Relaxed point defects in Ba4In2Te2Se5 (P4/mbm)

Each is one defect in a periodic cell, named by the atoms that it adds and removes. Nearby atoms may have rearranged, and its site needn't be the most stable one. Unless it was free, the lattice is the bulk crystal's, which may come from another functional.

Co in place of one In atom (Ba16CoIn7Se20Te8, atomic moments summing to 3.3 μB), loosely relaxed in r2SCAN+rVV10:
52
Lattice="-8.6053 -8.6053 0 8.6053 -8.6053 0 0 -8.6053 11.3377" pbc="T T T"
Se 0.014 -17.196 0.023
Ba -1.336 -14.239 0.004
Se -4.289 -12.893 0.022
Se 4.291 -12.916 0.024
Ba -2.965 -9.93 0.04
Se -0.009 -8.616 0.025
Ba -5.628 -7.268 0.034
Ba -1.33 -5.632 0.016
Ba 1.336 -2.969 0.014
Se -2.953 -15.872 2.21
Se 2.958 -9.96 2.205
Se 1.308 -14.207 2.341
Se -1.298 -11.601 2.347
Se 7.237 -11.531 2.255
Se -5.668 -9.98 2.27
Se -2.929 -7.243 2.277
Se 1.373 -5.665 2.262
Ba -0.011 -17.203 3.293
Ba -4.281 -12.933 3.296
Ba 4.305 -12.884 3.297
Ba 0.04 -8.618 3.298
Co 0.004 -12.911 3.726
In -4.301 -8.613 3.945
In 4.305 -8.614 3.91
In 0.002 -4.294 3.925
Te -1.454 -14.385 5.411
Te 1.461 -11.463 5.419
Te 1.564 -19.949 5.693
Te -2.748 -18.774 5.685
Te 2.732 -15.64 5.685
Te 7.046 -14.471 5.683
Te -2.736 -10.18 5.695
Te 2.742 -7.045 5.67
In -0.001 -12.924 7.308
In -0.003 -21.517 7.444
In -4.307 -17.204 7.435
In 4.304 -17.201 7.425
Ba -0.011 -17.2 8.075
Ba -4.307 -12.905 8.077
Ba 4.279 -12.9 8.08
Ba -0.008 -8.613 8.083
Se -1.378 -20.142 9.105
Se 2.932 -18.569 9.094
Se -2.924 -15.814 9.077
Se 5.674 -15.83 9.097
Se -7.234 -14.284 9.113
Se 1.342 -14.264 9.067
Se -1.348 -11.574 9.053
Se 2.917 -9.969 9.085
Ba 1.334 -20.176 11.335
Ba 5.651 -18.552 11.321
Ba 2.962 -15.863 11.325

Co in place of one In atom (Ba16CoIn7Se20Te8, charge +2, atomic moments summing to 2 μB), loosely relaxed in r2SCAN+rVV10:
52
Lattice="-8.6053 -8.6053 0 8.6053 -8.6053 0 0 -8.6053 11.3377" pbc="T T T"
Se 0.011 -17.191 0.037
Se -4.292 -12.899 0.034
Se 4.285 -12.918 0.04
Ba -2.966 -9.934 0.004
Ba 5.613 -9.915 0.034
Se -0.007 -8.625 0.038
Ba -5.632 -7.267 0.003
Ba 2.993 -7.296 0.037
Ba -1.321 -5.639 0.018
Ba 1.328 -2.975 0.019
Se -5.658 -9.993 2.244
Se -2.895 -15.854 2.253
Se 1.314 -14.199 2.286
Se -1.311 -11.583 2.32
Se 7.234 -11.529 2.274
Se 2.934 -10.014 2.256
Se -2.917 -7.259 2.254
Se 1.367 -5.666 2.257
Ba 0.014 -17.231 3.331
Ba -4.313 -12.941 3.318
Ba 4.335 -12.907 3.336
Ba 0.046 -8.591 3.329
Co 0.019 -12.89 3.621
In -4.29 -8.627 3.928
In 4.322 -8.629 3.893
In 0.006 -4.299 3.94
Te -1.324 -14.244 5.358
Te 1.356 -11.58 5.39
Te 2.749 -7.047 5.638
Te 1.571 -19.941 5.695
Te -2.742 -18.772 5.681
Te 2.737 -15.649 5.665
Te -2.734 -10.17 5.696
Te -1.567 -5.878 5.681
In -0.005 -21.52 7.429
In -4.32 -17.195 7.426
In 4.289 -17.192 7.434
In -0.008 -12.92 7.47
Ba -4.354 -12.87 8.05
Ba 0.002 -17.236 8.056
Ba 4.306 -12.911 8.06
Ba -0.043 -8.574 8.053
Se -2.915 -15.776 9.027
Se 2.877 -9.974 9.048
Se -1.367 -20.152 9.109
Se 2.921 -18.559 9.113
Se 5.661 -15.822 9.111
Se -7.24 -14.282 9.099
Se 1.378 -14.303 9.099
Se -1.392 -11.54 9.11
Ba -1.336 -22.838 11.331
Ba 1.328 -20.176 11.329

Co in place of one In atom (Ba16CoIn7Se20Te8, charge -2, atomic moments summing to 1.9 μB), loosely relaxed in r2SCAN+rVV10:
52
Lattice="-8.6053 -8.6053 0 8.6053 -8.6053 0 0 -8.6053 11.3377" pbc="T T T"
Ba 1.311 -11.599 0.042
Ba -1.333 -5.637 0.025
Ba 1.337 -2.97 0.023
Ba -1.304 -14.218 0.05
Ba -2.956 -9.944 0.055
Ba -5.666 -7.237 0.093
Se -2.959 -15.88 2.21
Se -1.338 -11.56 2.208
Se 2.957 -9.958 2.207
Se 1.322 -14.221 2.253
Se 7.218 -11.515 2.274
Se -5.681 -9.994 2.29
Se -2.923 -7.235 2.297
Se 1.391 -5.681 2.279
Ba 0.021 -17.019 3.29
Ba -4.115 -12.909 3.283
Ba 4.127 -12.92 3.293
Ba 0.012 -8.764 3.283
Co -0.065 -12.844 3.785
In -4.301 -8.62 3.942
In 4.311 -8.624 3.926
In 0.004 -4.291 3.914
Te -1.522 -14.47 5.539
Te 1.557 -11.396 5.549
Te 1.566 -19.953 5.692
Te -2.743 -18.785 5.694
Te 2.731 -15.633 5.676
Te -2.716 -10.186 5.685
Te 2.742 -7.044 5.668
Te -1.556 -5.87 5.674
In 0.006 -12.926 7.259
In 0.002 -21.525 7.442
In -4.306 -17.204 7.443
In 4.309 -17.203 7.429
Ba -0.052 -17.152 8.042
Ba -4.248 -12.95 8.037
Ba 4.233 -12.86 8.043
Ba 0.04 -8.671 8.039
Se -1.383 -20.138 9.078
Se 2.922 -18.588 9.073
Se -2.956 -15.85 9.144
Se 5.692 -15.82 9.079
Se -7.217 -14.299 9.085
Se 1.345 -14.256 9.073
Se -1.334 -11.579 9.063
Se 2.955 -9.939 9.153
Ba 5.635 -18.542 11.314
Se 0.011 -17.196 11.325
Ba 2.975 -15.882 11.316
Se -4.287 -12.896 11.323
Se 4.292 -12.916 11.328
Se -0.009 -8.621 11.325

Co in place of one In atom (Ba16CoIn7Se20Te8, charge -1, atomic moments summing to 2.7 μB), loosely relaxed in r2SCAN+rVV10:
52
Lattice="-8.6053 -8.6053 0 8.6053 -8.6053 0 0 -8.6053 11.3377" pbc="T T T"
Ba -1.321 -14.229 0.027
Ba 1.323 -11.586 0.024
Ba -1.326 -5.628 0.017
Ba 1.331 -2.973 0.014
Ba -2.945 -9.953 0.068
Ba -5.648 -7.251 0.063
Se -2.961 -15.881 2.203
Se 2.966 -9.95 2.198
Se 1.3 -14.203 2.294
Se -1.296 -11.609 2.293
Se 7.228 -11.524 2.264
Se -5.674 -9.986 2.276
Se -2.926 -7.24 2.28
Se 1.379 -5.672 2.27
Ba 0.004 -17.125 3.275
Ba -4.204 -12.919 3.276
Ba 4.229 -12.901 3.278
Ba 0.021 -8.694 3.277
Co 0 -12.913 3.811
In -4.301 -8.615 3.942
In 4.305 -8.614 3.919
In 0.003 -4.292 3.918
Te -1.5 -14.417 5.489
Te 1.499 -11.413 5.494
Te 1.564 -19.946 5.689
Te -2.746 -18.774 5.689
Te -5.864 -15.649 5.672
Te 2.735 -15.642 5.68
Te -2.738 -10.179 5.695
Te -1.557 -5.869 5.676
In 0.002 -12.918 7.297
In -0.001 -21.519 7.439
In -4.307 -17.202 7.443
In 4.303 -17.2 7.432
Ba -0.031 -17.175 8.061
Ba -4.28 -12.925 8.063
Ba 4.258 -12.883 8.064
Ba 0.011 -8.638 8.064
Se -1.381 -20.139 9.089
Se 2.925 -18.576 9.087
Se -2.936 -15.831 9.113
Se 5.682 -15.824 9.091
Se -7.229 -14.288 9.097
Se 1.346 -14.259 9.063
Se -1.344 -11.572 9.055
Se 2.93 -9.959 9.114
Ba 5.652 -18.554 11.312
Se 0.001 -17.202 11.336
Ba 2.958 -15.861 11.315
Se -4.295 -12.906 11.336
Se 4.298 -12.905 11.335
Se 0.002 -8.61 11.336

Co in place of one In atom (Ba16CoIn7Se20Te8, charge +1, atomic moments summing to 2.6 μB), relaxed in r2SCAN+rVV10:
52
Lattice="-8.6053 -8.6053 0 8.6053 -8.6053 0 0 -8.6053 11.3377" pbc="T T T"
Se 0.014 -17.195 0.033
Ba -1.333 -14.233 0.002
Se -4.289 -12.894 0.031
Se 4.285 -12.921 0.034
Ba -2.97 -9.93 0.009
Ba 5.628 -9.927 0.026
Se -0.011 -8.622 0.034
Ba -5.626 -7.275 0.003
Ba 2.98 -7.279 0.028
Ba -1.328 -5.637 0.013
Ba 1.337 -2.971 0.01
Se -2.928 -15.851 2.256
Se 1.323 -14.214 2.292
Se -1.309 -11.582 2.306
Se 7.24 -11.536 2.261
Se -5.668 -9.979 2.257
Se 2.932 -9.991 2.259
Se -2.932 -7.247 2.264
Se 1.368 -5.66 2.265
Ba 0.005 -17.228 3.309
Ba -4.309 -12.918 3.307
Ba 4.332 -12.899 3.319
Ba 0.025 -8.588 3.315
Co 0.016 -12.897 3.62
In -4.303 -8.614 3.941
In 4.307 -8.617 3.912
In 0.002 -4.295 3.941
Te -1.337 -14.247 5.367
Te 1.354 -11.568 5.39
Te 1.571 -19.943 5.695
Te -2.741 -18.778 5.679
Te -5.86 -15.64 5.657
Te 2.732 -15.645 5.682
Te 7.038 -14.481 5.683
Te -2.737 -10.175 5.692
In -0.002 -21.522 7.434
In -4.31 -17.202 7.419
In 4.301 -17.203 7.431
In -0.005 -12.92 7.456
Ba 0.01 -17.233 8.067
Ba -4.337 -12.885 8.062
Ba 4.302 -12.92 8.073
Ba -0.026 -8.592 8.071
Se -2.901 -15.789 9.014
Se 2.9 -9.985 9.036
Se -1.372 -20.151 9.102
Se 2.936 -18.57 9.114
Se 5.672 -15.836 9.111
Se -7.237 -14.283 9.108
Se 1.371 -14.298 9.102
Se -1.385 -11.546 9.099
Ba 1.325 -20.183 11.333
